Relaxed structures: amorphous SiO2/HfO2 with an oxide layer of 50% Mo and 50% Pa

Each slab has the added oxide between SiO2 below and HfO2 above. Learned potentials melted, quenched and relaxed it. DFT then relaxed only its middle, for up to 12 steps.

A slab (Hf24Mo4O118Pa4Si24), relaxed in r2SCAN:
174
Lattice="10.5 0 0 0 10.5 0 0 0 30" pbc="T T F"
O 3.56 4.599 5.124
O 1.228 3.155 5.327
O 6.222 5.467 5.378
O 5.62 2.829 5.45
O 1.014 5.761 5.477
O 0.452 0.403 5.721
O 6.392 0.08 5.835
Si 5.069 4.354 5.771
Si 2.032 4.522 5.776
O 8.871 6.285 5.792
O 6.923 8.059 5.899
O 0.21 8.219 5.982
Si 7.275 6.494 6.133
Si 0.953 1.858 6.288
Si 10.4 6.647 6.278
Si 6.131 1.59 6.402
Si 7.186 9.444 6.714
Si 10.399 9.663 6.654
O 8.786 9.761 6.824
O 2.431 1.623 6.897
O 7.603 1.926 6.961
O 10.278 2.245 7.342
O 4.848 4.446 7.377
O 2.263 4.556 7.388
O 5.017 1.381 7.556
O 8.531 4.134 7.717
O 7.056 6.276 7.725
Si 8.781 2.547 7.849
O 0.083 6.417 7.888
Si 3.51 1.493 8.089
O 0.661 9.747 8.1
O 6.623 9.384 8.249
Si 3.548 4.322 8.347
Si 7.683 5.137 8.655
O 3.064 0.186 8.899
O 3.448 2.837 8.994
Si 10.408 5.66 9.33
Si 1.51 10.448 9.349
O 8.384 2.189 9.419
O 6.626 4.172 9.44
O 3.497 5.514 9.415
O 0.466 4.116 9.557
O 8.817 5.763 9.627
Si 6.351 8.63 9.649
O 5.374 7.332 9.701
O 0.885 1.399 9.862
O 7.804 8.253 10.292
Si 7.317 3.017 10.401
Si 4.28 6.416 10.49
O 0.634 6.59 10.457
O 1.858 9.395 10.538
Si 0.884 2.885 10.584
O 5.624 9.718 10.627
O 2.305 3.128 11.335
O 10.129 9.298 11.297
O 6.382 2.169 11.396
O 8.143 3.986 11.393
O 3.258 7.303 11.397
O 4.962 5.334 11.49
Si 8.659 8.759 11.576
O 10.435 3.031 11.905
Pa 1.271 7.942 11.851
Si 6.07 9.907 12.147
O 7.696 9.891 12.246
O 7.011 6.332 12.497
Si 9.101 3.593 12.607
O 9.171 7.536 12.585
O 1.954 5.273 12.898
Si 5.747 5.407 12.882
O 5.205 0.454 12.995
O 5.731 8.527 13.018
O 4.282 3.436 13.093
Mo 2.53 3.668 13.148
O 8.416 2.316 13.343
O 9.254 5.007 13.427
Si 8.359 6.367 13.395
O 1.771 1.938 13.59
Pa 6.149 2.195 13.665
O 6.48 4.278 13.775
O 4.699 6.135 13.979
O 0.866 7.738 14.288
O 3.214 8.648 14.265
Mo 4.736 7.91 14.361
O 7.377 0.417 14.629
O 10.413 0.354 14.693
O 7.877 6.908 14.843
Si 0.921 1.659 14.918
O 2.513 3.871 15.083
O 10.21 2.685 15.249
Mo 8.804 1.251 15.291
O 7.75 2.745 15.711
O 5.062 2.418 15.881
Mo 0.648 7.996 16.023
O 5.455 8.156 15.951
O 9.47 8.497 16.223
O 1.852 1.532 16.258
Hf 3.316 3.082 16.675
O 1.598 9.284 16.765
O 8.818 0.549 16.892
Pa 7.547 7.543 16.863
Hf 6.511 3.501 17.017
O 4.79 4.623 17.048
O 0.928 6.515 16.985
O 7.69 5.36 17.083
O 7.143 9.225 18.168
Pa 1.209 0.513 18.412
O 6.822 1.916 18.408
O 2.709 4.299 18.363
O 2.954 1.786 18.482
O 9.12 7.2 18.523
O 9.948 1.812 18.746
O 6.286 6.836 18.663
O 9.981 4.635 18.824
O 3.04 6.841 18.796
Hf 8.228 0.378 18.936
Hf 4.608 5.502 18.922
Hf 1.272 5.616 18.928
O 6.427 4.318 18.957
O 10.02 9.744 18.962
Hf 8.149 5.425 19.183
O 1.99 9.637 19.672
O 4.76 9.288 20.004
Hf 6.374 8.249 20.176
Hf 9.68 8.184 20.214
Hf 2.969 2.836 20.251
Hf 6.381 2.764 20.295
Hf 10.061 3.089 20.293
Hf 3.17 8.19 20.282
O 4.498 4.137 20.366
O 1.318 4.189 20.483
O 0.991 7.007 20.485
O 8.057 9.394 20.505
O 1.207 1.596 20.624
O 8.233 3.989 20.599
O 8.065 1.483 20.686
O 4.693 1.657 20.742
O 4.768 6.79 20.732
O 8.144 6.788 20.747
O 2.913 2.709 22.364
O 6.415 2.713 22.362
O 9.907 2.716 22.366
O 2.929 7.958 22.358
O 6.422 7.962 22.358
O 9.915 7.963 22.364
O 2.918 0.183 22.553
O 6.422 0.186 22.552
O 9.92 0.185 22.556
O 2.921 5.431 22.557
O 6.421 5.434 22.56
O 9.921 5.437 22.567
Hf 1.169 1.299 22.847
Hf 4.669 1.3 22.842
Hf 8.169 1.305 22.845
Hf 1.173 6.547 22.847
Hf 4.673 6.55 22.844
Hf 8.169 6.553 22.85
Hf 2.919 3.963 23.95
Hf 6.418 3.963 23.95
Hf 2.923 9.211 23.942
Hf 6.422 9.214 23.942
Hf 9.92 9.216 23.947
Hf 9.917 3.964 23.954
O 1.163 2.667 24.32
O 4.668 2.669 24.317
O 8.162 2.671 24.322
O 1.178 7.918 24.314
O 4.677 7.92 24.315
O 8.167 7.922 24.322
O 1.173 5.109 24.38
O 4.667 5.113 24.375
O 8.168 5.114 24.379
O 1.171 10.358 24.373
O 4.67 10.362 24.367
O 8.172 10.365 24.37

A slab (Hf24Mo4O118Pa4Si24), relaxed in r2SCAN:
174
Lattice="10.5 0 0 0 10.5 0 0 0 30" pbc="T T F"
O 8.038 7.598 5.145
O 1.297 8.131 5.23
O 9.515 9.741 5.167
O 1.614 5.299 5.348
O 1.598 0.231 5.395
O 8.597 4.931 5.53
O 2.584 2.646 5.644
O 6.602 9.758 5.624
Si 0.568 9.525 5.728
Si 8.099 9.102 5.774
O 4.185 0.449 6.105
O 0.085 3.268 6.142
Si 8.619 6.443 6.109
Si 1.216 6.733 6.071
Si 2.69 1.112 6.227
Si 1.607 3.85 6.152
O 10.165 6.702 6.51
Si 9.147 3.828 6.606
O 7.977 2.748 6.772
Si 5.559 10.349 6.763
O 2.138 6.81 7.406
O 8.351 9.051 7.386
O 0.426 9.484 7.354
O 6.371 1.012 7.511
O 7.773 6.522 7.481
O 2.039 4.202 7.671
O 2.243 1.185 7.797
O 9.152 0.88 7.972
Si 7.746 1.691 7.967
O 5.19 9.317 7.995
O 9.245 4.48 8.114
Si 9.56 9.828 8.142
Si 2.451 5.575 8.419
O 4.433 2.963 8.525
O 6.657 4.666 8.741
Si 8.066 5.465 8.662
O 4.051 5.562 8.664
Si 3.268 1.863 8.918
Si 5.088 4.348 9.18
O 7.566 2.303 9.421
Si 4.391 9.504 9.39
O 4.032 0.573 9.527
O 3.063 8.563 9.473
O 9.758 9.378 9.658
O 1.871 6.152 9.857
O 2.301 2.595 10
O 8.427 5.964 10.149
Si 2.48 7.496 10.567
O 5.327 9.05 10.657
O 5.019 4.109 10.822
O 7.878 0.173 10.935
Si 7.447 1.722 10.91
Si 9.005 9.555 11.077
O 1.865 0.45 11.334
O 5.901 1.705 11.327
Si 2.117 2.045 11.511
O 8.433 8.142 11.507
O 1.355 8.289 11.456
O 3.743 7.16 11.565
Si 8.404 6.542 11.657
O 8.394 2.705 11.795
Si 5.02 2.915 11.958
Si 4.687 8.418 12.009
Si 1.175 9.746 12.144
O 10.076 10.104 12.171
O 3.527 2.33 12.265
O 0.868 2.653 12.329
O 9.676 5.931 12.509
O 7.177 6.218 12.646
O 3.641 9.499 12.65
O 5.721 8.177 13.214
O 5.773 3.108 13.391
Pa 9.59 2.608 13.513
O 1.493 9.892 13.747
O 3.437 4.627 13.834
O 8.134 1.091 13.937
Si 9.864 5.939 14.124
O 8.675 8.615 14.286
O 4.864 0.493 14.374
Mo 6.717 7.083 14.381
Mo 3.299 10.08 14.433
O 0.582 6.855 14.576
O 10.166 4.431 14.711
O 5.63 5.902 14.902
O 0.123 1.494 15.002
Pa 6.401 1.907 15.045
O 8.42 6.12 14.975
O 7.99 3.275 15.262
O 3.579 8.686 15.449
Mo 3.566 4.447 15.498
Pa 9.516 9.884 15.454
O 2.579 0.623 15.755
O 6.53 8.24 15.76
O 2.194 3.383 15.935
O 4.993 3.394 15.984
O 7.54 0.395 16.345
O 3.022 6.005 16.258
O 0.805 8.955 16.281
Hf 1.234 7.034 16.445
Hf 8.736 4.627 16.623
Hf 1.095 1.901 16.769
O 10.154 6.121 17.231
O 8.714 8.503 17.211
O 5.047 0.093 17.326
O 10.008 0.686 17.336
Hf 6.773 9.324 17.538
O 10.18 3.336 17.551
O 7.579 5.945 17.658
Pa 3.357 9.545 17.681
O 7.538 3.385 17.961
O 2.143 7.812 18.202
O 5.128 8.213 18.207
O 2.002 0.863 18.288
Hf 8.667 1.759 18.371
Mo 8.808 7.131 18.598
O 1.96 4.309 18.791
O 7.234 0.434 18.93
O 7.424 8.07 19.286
O 4.934 4.365 19.374
O 10.264 7.708 19.425
O 8.988 5.387 19.603
Hf 0.158 4.131 19.697
Hf 6.861 4.415 19.728
O 3.391 9.394 19.81
O 9.431 2.545 19.943
O 4.034 1.577 20.023
Hf 5.341 7.749 20.166
Hf 1.805 7.813 20.214
Hf 2.219 0.87 20.318
Hf 5.822 0.931 20.294
Hf 3.185 4.651 20.261
O 3.62 6.649 20.263
O 1.436 2.714 20.749
O 6.591 2.69 20.746
O 1.211 5.851 20.737
O 6.366 6.133 20.737
O 1.141 9.666 20.799
O 5.93 9.542 20.855
O 2.542 0.855 22.42
O 7.792 0.855 22.424
O 2.539 4.355 22.422
O 7.792 4.355 22.426
O 2.542 7.855 22.419
O 7.794 7.854 22.424
O 0.013 0.855 22.613
O 5.264 0.855 22.617
O 0.012 4.356 22.617
O 5.262 4.353 22.616
O 0.013 7.856 22.616
O 5.266 7.854 22.616
Hf 1.128 2.606 22.903
Hf 6.379 2.605 22.909
Hf 1.127 6.106 22.903
Hf 6.379 6.103 22.907
Hf 1.129 9.605 22.901
Hf 6.38 9.604 22.906
Hf 3.792 0.853 24.006
Hf 9.045 0.853 24.007
Hf 3.791 4.353 24.007
Hf 9.042 4.354 24.01
Hf 3.792 7.854 24.003
Hf 9.043 7.855 24.009
O 2.497 2.607 24.378
O 4.939 2.604 24.433
O 7.748 2.607 24.384
O 10.19 2.603 24.43
O 2.496 6.109 24.377
O 4.937 6.103 24.429
O 7.746 6.106 24.383
O 10.189 6.105 24.431
O 2.498 9.608 24.376
O 4.939 9.603 24.429
O 7.748 9.607 24.381
O 10.191 9.605 24.429

A slab (Hf24Mo4O118Pa4Si24), relaxed in r2SCAN:
174
Lattice="10.5 0 0 0 10.5 0 0 0 30" pbc="T T F"
O 3.55 8.438 5.023
O 6.117 7.909 5.084
O 0.806 8.001 5.217
O 8.722 7.001 5.255
O 2.307 5.9 5.464
Si 2.321 7.546 5.645
O 5.354 0.035 5.682
O 6.654 5.325 5.725
Si 4.986 8.916 5.709
Si 7.18 6.887 5.815
O 6.625 2.439 6.086
Si 10.06 7.42 6.121
Si 6.469 0.862 6.607
O 7.717 10.283 6.55
O 0.992 3.598 6.658
Si 6.401 3.985 6.667
Si 1.484 5.181 6.712
O 0.138 6.085 6.882
O 4.889 4.062 7.237
O 9.618 8.591 7.173
O 7.299 7.582 7.3
O 2.421 7.739 7.259
O 4.834 8.659 7.315
Si 8.091 9.01 7.538
O 7.447 4.266 7.867
O 2.571 5.163 7.938
Si 1.266 2.675 7.992
O 0.709 1.144 8.105
Si 3.432 8.661 8.11
O 2.777 10.134 8.102
O 6.251 1.048 8.231
O 2.889 2.609 8.184
Si 3.678 4.028 8.304
O 10.25 3.282 8.7
Si 8.779 4.034 8.88
Si 1.493 0.041 9.03
O 7.727 9.492 9.03
O 9.263 5.497 9.388
Si 6.779 0.213 9.537
O 0.724 9.17 9.464
O 3.693 8.148 9.589
O 4.215 4.384 9.759
O 7.978 3.425 10.16
O 5.395 10.317 10.262
O 1.817 0.694 10.486
O 7.664 0.918 10.691
Si 9.801 5.692 10.899
O 10.051 7.26 10.945
Si 0.573 8.476 10.932
Si 4.477 4.971 11.246
Si 3.572 7.93 11.175
O 0.703 4.929 11.261
O 4.379 6.572 11.44
O 1.987 7.907 11.501
Si 7.509 4.017 11.595
O 5.979 4.534 11.595
Si 4.874 0.037 11.783
O 3.825 1.263 11.908
O 8.615 5.191 11.929
O 10.445 9.553 11.948
Si 2.206 1.21 11.979
O 4.191 9.104 12.116
O 1.452 2.612 12.206
O 3.257 4.422 12.15
Si 7.496 1.171 12.294
Si 1.669 4.201 12.345
O 7.562 2.754 12.612
O 6.106 0.452 12.733
O 8.312 8.238 12.868
O 8.658 0.458 13.139
Si 9.304 9.475 13.092
O 1.873 0.315 13.307
O 1.286 4.757 13.824
O 6.795 5.524 14.054
Hf 7.977 7.066 14.461
O 10.006 9.291 14.574
O 1.702 7.4 14.752
O 5.134 3.433 14.858
O 9.677 6.137 14.91
Pa 1.57 9.948 15.199
Mo 1.145 5.855 15.332
O 7.527 8.97 15.293
Mo 6.079 4.643 15.532
O 4.936 6.123 15.835
O 3.782 9.367 15.8
O 7.594 3.845 16.199
O 2.516 5.226 16.273
O 7.559 6.493 16.417
Mo 8.645 9.826 16.416
O 10.157 0.488 16.453
O 2.132 1.098 16.544
O 0.11 4.258 16.537
O 0.502 6.753 16.995
O 1.333 9.168 17.008
Pa 9.033 5.28 17.107
O 7.611 0.387 17.375
O 9.14 8.54 17.424
Hf 4.041 5.843 17.54
Mo 4.221 9.421 17.501
O 5.365 4.288 17.623
O 5.042 0.466 17.694
O 5.638 8.362 17.748
O 3.221 7.706 18.079
Pa 1.054 0.933 18.264
Pa 1.018 7.704 18.807
O 2.845 9.992 18.907
O 10.285 2.605 18.964
O 2.47 5.561 19.109
O 7.729 5.585 19.131
Hf 6.599 0.726 19.211
O 2.344 2.577 19.185
O 7.611 2.554 19.183
O 10.319 5.75 19.152
O 5.156 6.148 19.339
O 0.169 9.661 19.26
Hf 6.221 4.09 19.542
O 7.692 9.398 19.486
Hf 0.997 4.128 19.632
O 5.212 2.119 19.844
Hf 6.199 7.936 19.82
O 5.26 9.79 20.033
O 9.977 7.695 20.662
Hf 8.923 2.439 20.782
Hf 3.549 2.524 20.808
Hf 8.899 5.901 20.773
Hf 3.657 5.991 20.808
Hf 3.47 9.406 20.825
Hf 9.163 9.587 20.817
O 4.722 4.275 20.942
O 2.205 7.745 20.95
O 10.101 0.85 20.986
O 10.067 4.161 21.083
O 7.523 0.793 21.192
O 4.708 7.714 21.197
O 2.656 0.714 21.299
O 2.234 4.205 21.283
O 7.481 4.196 21.275
O 7.476 7.465 21.277
O 3.429 2.458 22.919
O 8.678 2.455 22.918
O 3.43 5.947 22.918
O 8.678 5.952 22.917
O 3.432 9.447 22.913
O 8.685 9.449 22.917
O 0.899 2.45 23.108
O 6.15 2.452 23.112
O 0.9 5.949 23.109
O 6.151 5.95 23.114
O 6.155 9.448 23.106
O 0.905 9.45 23.116
Hf 2.016 0.702 23.398
Hf 7.268 0.702 23.394
Hf 2.019 4.201 23.4
Hf 7.268 4.201 23.4
Hf 2.019 7.699 23.396
Hf 7.271 7.699 23.399
Hf 4.681 2.45 24.505
Hf 9.93 2.45 24.502
Hf 4.682 5.948 24.506
Hf 9.933 5.949 24.503
Hf 4.684 9.447 24.497
Hf 9.932 9.449 24.505
O 0.575 0.702 24.927
O 3.385 0.702 24.869
O 5.826 0.697 24.919
O 8.633 0.704 24.87
O 0.58 4.198 24.926
O 3.386 4.207 24.878
O 5.83 4.197 24.929
O 8.637 4.207 24.875
O 0.581 7.697 24.925
O 3.388 7.7 24.868
O 5.831 7.702 24.926
O 8.639 7.702 24.875

A slab (Hf24Mo4O118Pa4Si24), relaxed in r2SCAN:
174
Lattice="10.5 0 0 0 10.5 0 0 0 30" pbc="T T F"
O 10.174 3.996 5.036
O 0.719 6.55 5.104
O 10.313 9.225 5.197
O 7.575 3.194 5.338
O 9.475 1.37 5.427
O 2.319 4.42 5.414
O 6.128 1.006 5.514
Si 9.132 2.937 5.744
O 4.923 3.544 5.689
Si 0.816 5 5.668
Si 0.765 8.012 5.807
O 2.261 8.677 5.868
Si 6.217 2.586 6.015
O 4.152 6.164 5.957
Si 10.264 0.127 6.081
O 5.412 8.695 6.09
Si 3.755 4.588 6.187
O 3.888 0.28 6.267
O 1.303 0.606 6.297
Si 5.433 10.312 6.408
Si 2.505 10.096 6.67
Si 4.936 7.294 6.833
O 9.269 3.171 7.348
O 0.504 5.069 7.266
O 6.242 6.45 7.28
O 0.287 7.834 7.352
O 9.679 10.195 7.544
O 6.409 2.52 7.64
O 8.171 8.088 7.701
O 3.454 4.271 7.751
O 6.099 10.469 7.891
Si 9.75 4.507 8.134
O 4.032 7.667 8.137
Si 9.619 8.668 8.102
O 8.523 5.543 8.26
Si 7.463 6.754 8.273
O 2.544 9.824 8.262
Si 6.594 1.3 8.701
Si 3.308 8.697 9.173
O 8.08 1.34 9.353
Si 3.305 4.107 9.377
O 10.216 4.372 9.63
O 6.755 7.187 9.692
O 9.983 8.689 9.674
O 5.558 1.226 9.919
O 2.016 3.191 9.898
O 4.722 3.588 10.016
O 2.116 8.192 10.138
O 4.625 9.021 10.086
O 3.176 5.524 10.179
Si 0.554 3.486 10.654
Si 5.791 8.047 10.699
Si 0.623 8.38 10.812
Si 8.404 1.787 10.896
Si 5.562 2.502 10.871
O 9.96 2.308 11.019
O 7.131 2.859 11.211
O 0.211 6.886 11.346
Si 3.712 5.974 11.645
O 4.963 6.951 11.585
O 6.706 8.929 11.668
O 8.194 0.559 11.89
O 0.863 4.374 11.968
O 0.637 9.465 11.995
O 4.681 1.985 12.159
O 4.253 4.679 12.541
Si 0.897 5.937 12.451
O 2.476 6.431 12.561
Si 7.645 9.755 12.689
O 8.845 8.881 13.277
Mo 4.105 3.122 13.482
O 0.381 6.142 13.939
Hf 0.064 9.62 13.95
O 6.745 10.245 13.969
O 2.555 2.702 14.06
O 1.911 8.652 14.316
O 9.497 0.893 14.425
O 5.316 3.093 14.729
Pa 1.656 7.078 15.47
Si 6.858 10.003 15.549
O 7.863 3.001 15.578
O 10.303 8.335 15.58
O 1.026 0.53 15.656
O 5.806 8.899 16.043
O 1.759 5.03 16.112
O 6.041 5.292 16.12
O 8.318 9.695 16.176
Pa 9.364 1.397 16.346
O 6.566 0.877 16.402
O 3.833 6.987 16.45
O 3.611 0.214 16.515
Mo 6.419 3.612 16.468
O 0.065 3.156 16.835
Mo 1.909 10.408 17.116
O 4.984 2.783 17.299
O 0.006 6.444 17.294
Pa 5.555 7.235 17.345
O 1.899 8.646 17.29
Hf 9.363 8.298 17.439
O 7.57 7.256 17.453
Mo 0.65 4.734 17.597
O 10.281 10.226 17.635
Pa 5.104 0.708 18.01
O 7.305 3.781 17.998
O 1.946 0.808 18.645
O 2.034 4.809 18.698
O 9.152 1.707 18.767
O 4.962 9.105 18.781
O 9.895 4.483 19.016
O 8.163 9.304 19.056
O 10.381 8.388 19.436
O 6.623 1.361 19.458
O 4.118 1.458 19.734
Hf 9.771 10.495 19.66
Hf 7.897 3.022 19.81
O 4.558 4.876 19.794
O 2.678 8.325 20.022
O 7.681 5.071 20.204
O 6.148 7.26 20.508
O 1.391 3.189 20.654
Hf 2.708 4.771 20.69
Hf 4.494 8.526 20.77
Hf 2.281 1.462 20.852
Hf 9.723 5.138 20.88
Hf 7.689 8.568 20.873
O 0.923 10.413 20.919
O 1.057 6.133 20.951
Hf 1.079 8.211 20.987
Hf 5.894 5.227 21.134
Hf 5.493 1.36 21.229
O 6.354 3.174 21.224
O 6.111 9.861 21.213
O 9.133 3.273 21.433
O 8.853 10.14 21.45
O 8.952 6.945 21.49
O 3.717 3.046 21.576
O 3.909 6.582 21.556
O 3.703 10.389 21.551
O 2.262 1.469 23.099
O 7.513 1.471 23.104
O 2.253 4.955 23.102
O 7.503 4.955 23.104
O 2.26 8.459 23.101
O 7.513 8.458 23.102
O 4.787 1.464 23.296
O 10.036 1.46 23.294
O 4.779 4.963 23.303
O 10.03 4.957 23.298
O 4.783 8.46 23.297
O 10.037 8.455 23.29
Hf 3.666 3.211 23.589
Hf 8.913 3.207 23.59
Hf 3.666 6.71 23.589
Hf 8.918 6.706 23.586
Hf 3.672 10.213 23.585
Hf 8.923 10.207 23.584
Hf 1.004 1.46 24.682
Hf 6.255 1.463 24.686
Hf 0.999 4.955 24.686
Hf 6.25 4.96 24.689
Hf 1.003 8.456 24.681
Hf 6.253 8.46 24.683
O 2.29 3.209 25.06
O 5.099 3.211 25.118
O 7.54 3.211 25.065
O 10.349 3.207 25.116
O 2.291 6.708 25.057
O 5.101 6.715 25.119
O 7.543 6.708 25.055
O 10.351 6.708 25.114
O 2.294 10.212 25.05
O 5.106 10.211 25.112
O 7.546 10.212 25.05
O 10.355 10.206 25.109

A slab (Hf24Mo4O118Pa4Si24), relaxed in r2SCAN:
174
Lattice="10.5 0 0 0 10.5 0 0 0 31" pbc="T T F"
O 3.506 0.895 5.493
O 6.03 0.002 5.62
O 0.724 1.404 5.643
O 8.492 1.073 5.721
O 3.828 8.836 5.932
Si 4.524 10.298 6.156
Si 2.151 1.126 6.376
Si 9.848 1.529 6.5
O 7.426 4.479 6.549
O 1.508 7.546 6.493
Si 7.138 0.727 6.566
O 4.62 3.964 6.605
O 1.972 4.996 6.702
O 9.909 5.659 6.783
O 9.697 3.078 6.907
Si 2.565 8.672 6.976
O 6.497 2.115 7.136
O 1.912 10.171 7.098
Si 6.124 3.7 7.208
Si 0.924 6.165 7.167
O 2.488 2.455 7.272
Si 3.104 3.962 7.272
Si 8.919 4.444 7.255
O 7.571 10.186 7.749
O 4.598 0.019 7.794
O 9.974 0.565 7.814
O 3.237 8.404 8.451
Si 8.942 10.105 8.632
O 3.309 4.565 8.738
O 0.801 6.593 8.737
O 6.092 4.233 8.751
O 8.658 4.427 8.874
O 9.435 8.549 8.866
Si 4.135 9.627 9.079
O 10.431 2.384 9.648
Si 7.362 3.995 9.728
Si 10.414 7.553 9.711
O 5.44 9.191 9.928
O 8.893 0.246 10.142
O 3.661 2.407 10.114
O 7.668 2.454 10.123
O 3.18 10.384 10.121
Si 3.247 3.967 10.248
Si 9.102 1.821 10.471
O 9.316 6.889 10.725
O 1.012 8.266 10.692
O 1.713 3.972 10.9
O 5.497 6.802 10.857
Si 3.163 1.18 11.043
Si 0.73 2.673 11.044
O 7.024 4.74 11.086
O 4.28 4.627 11.292
Si 5.736 8.336 11.272
O 1.652 1.448 11.54
Si 5.66 5.413 11.64
O 7.305 8.503 11.68
O 9.796 2.405 11.9
Si 8.65 7.663 12.011
Si 0.858 8.233 12.312
O 4.069 1.123 12.364
O 4.735 8.657 12.503
O 9.795 8.701 12.609
O 0.812 6.712 12.93
O 6.601 1.823 13.11
O 8.38 6.534 13.131
O 2.009 9.022 13.12
O 5.947 5.507 13.221
O 3.546 6.307 13.684
Mo 5.122 1.583 13.857
O 4.047 3.308 13.967
Pa 3.713 8.574 14.374
O 5.025 10.375 14.443
O 9.45 4.457 14.526
O 1.572 4.538 14.62
Mo 3.3 4.828 14.611
Mo 6.999 6.332 14.643
Pa 10.403 6.307 14.79
O 5.805 7.603 14.89
O 0.766 1.651 15.29
Hf 9.6 2.683 15.288
O 8.081 1.456 15.398
O 8.531 7.037 15.498
O 1.821 7.321 15.524
O 5.575 2.076 15.607
O 6.708 5.058 15.71
O 2.59 10.186 15.736
Si 1.282 0.486 16.271
O 3.708 5.21 16.29
O 4.044 8.255 16.741
O 0.02 10.052 16.699
Mo 6.838 1.279 16.796
O 0.297 5.817 17.04
O 9.67 3.319 17.173
O 5.558 0.096 17.277
Pa 2.556 6.871 17.544
O 1.971 1.04 17.67
O 6.859 2.705 17.72
O 8.348 0.443 17.803
Hf 3.564 10.053 17.768
Si 0.126 4.448 17.883
Si 9.491 9.753 17.918
O 8.921 8.25 17.974
O 1.612 3.918 18.134
O 1.976 8.669 18.134
O 3.865 1.25 19.27
Hf 2.113 2.35 19.327
O 3.843 6.5 19.273
O 9.926 4.634 19.356
O 10.044 9.764 19.491
O 3.976 9.265 19.581
O 0.072 1.893 19.664
Pa 8.625 2.616 19.738
O 6.954 6.682 19.729
O 6.861 1.381 19.833
O 3.57 3.734 19.841
O 6.873 3.93 19.837
O 6.886 9.164 19.825
Hf 8.531 8.015 19.954
Hf 5.276 7.771 20.119
Hf 5.245 2.594 20.224
O 1.626 6.319 20.756
O 1.943 1.216 21.066
Hf 3.328 5.274 21.138
Hf 0.143 0.159 21.227
O 8.926 6.46 21.243
Hf 3.486 10.38 21.245
Hf 6.978 0.009 21.318
Hf 0.077 5.245 21.279
Hf 7.005 5.317 21.27
O 8.788 1.175 21.38
O 5.129 6.365 21.525
O 5.129 1.139 21.603
O 8.745 3.89 21.633
O 1.672 3.953 21.698
O 8.72 9.166 21.692
O 1.708 9.319 21.716
O 5.277 3.892 21.766
O 5.223 9.079 21.764
O 3.466 5.081 23.364
O 6.97 5.08 23.36
O 10.481 5.08 23.364
O 3.474 10.329 23.371
O 6.978 10.33 23.373
O 10.479 10.331 23.367
O 3.477 2.553 23.564
O 6.982 2.555 23.561
O 10.48 2.554 23.566
O 3.473 7.805 23.565
O 6.975 7.804 23.556
O 10.474 7.805 23.559
Hf 5.228 3.67 23.846
Hf 8.731 3.669 23.848
Hf 1.728 3.671 23.852
Hf 1.724 8.922 23.852
Hf 5.225 8.922 23.855
Hf 8.726 8.922 23.851
Hf 3.471 6.332 24.949
Hf 6.973 6.334 24.944
Hf 10.474 6.336 24.949
Hf 3.479 1.084 24.955
Hf 6.98 1.087 24.955
Hf 10.48 1.083 24.956
O 1.724 5.042 25.326
O 5.221 5.041 25.314
O 8.724 5.043 25.316
O 1.726 10.291 25.327
O 5.228 10.292 25.328
O 8.733 10.291 25.325
O 1.73 2.233 25.382
O 5.231 2.234 25.375
O 8.729 2.234 25.382
O 1.72 7.484 25.379
O 5.226 7.481 25.377
O 8.721 7.484 25.376
